Relaxed structures: Im-3m Cr(111) on P-3m1 CaZn2P2(0001)

1 cell of Cr(111) on 1 of CaZn2P2(0001), with [1-10] along [11-20]; the film is strained by −4.1% and −4.1% in the plane and +4.5% along its normal. The learned potential PET-MAD placed the film on the substrate, for up to three pairs of terminations. DFT then relaxed up to 6 Å on each side of the interface, with the rest of the substrate held and the rest of the film rigid, and the same atoms of each slab alone.

The interface (Ca4Cr14P8Zn8), relaxed in r2SCAN+rVV10:
34
Lattice="4.0037 0 0 -2.0019 3.4673 0 0 0 51.2" pbc="T T F"
Zn 2 1.157 6.777
P -0.003 2.312 7.133
Ca 4.003 0 9.046
P 2.002 1.155 10.816
Zn 0 2.312 11.513
Zn 2.002 1.156 13.321
P 0 2.312 14.025
Ca 0 0 15.812
P 2.002 1.156 17.598
Zn 0 2.312 18.303
Zn 2.002 1.156 20.111
P 0 2.312 20.816
Ca 0 0 22.602
P 2.002 1.156 24.389
Zn 0 2.312 25.093
Zn 2.002 1.156 26.901
P -0.001 2.311 27.61
Ca 2 3.466 29.389
P 1.998 1.153 31.261
Zn -0.009 2.308 31.909
Cr 1.992 3.462 32.987
Cr 1.992 1.149 33.778
Cr -0.009 2.304 34.666
Cr 1.992 3.46 35.514
Cr 1.992 1.149 36.389
Cr -0.01 2.304 37.257
Cr 1.992 3.46 38.117
Cr 1.993 1.148 38.967
Cr -0.009 2.304 39.857
Cr 1.993 3.46 40.747
Cr 1.993 1.148 41.637
Cr -0.009 2.304 42.526
Cr 1.993 3.46 43.416
Cr 1.993 1.148 44.306

The strained slab of Im-3m Cr(111) alone (Cr14), relaxed in r2SCAN+rVV10:
14
Lattice="4.0037 0 0 -2.0019 3.4673 0 0 0 25.6" pbc="T T F"
Cr 1.986 3.464 7.115
Cr 1.988 1.151 8.103
Cr -0.013 2.306 8.813
Cr 1.989 3.462 9.787
Cr 1.99 1.15 10.636
Cr -0.011 2.305 11.51
Cr 1.992 3.46 12.387
Cr 1.992 1.149 13.245
Cr -0.01 2.304 14.135
Cr 1.992 3.46 15.025
Cr 1.992 1.149 15.914
Cr -0.01 2.304 16.804
Cr 1.992 3.46 17.694
Cr 1.992 1.149 18.584
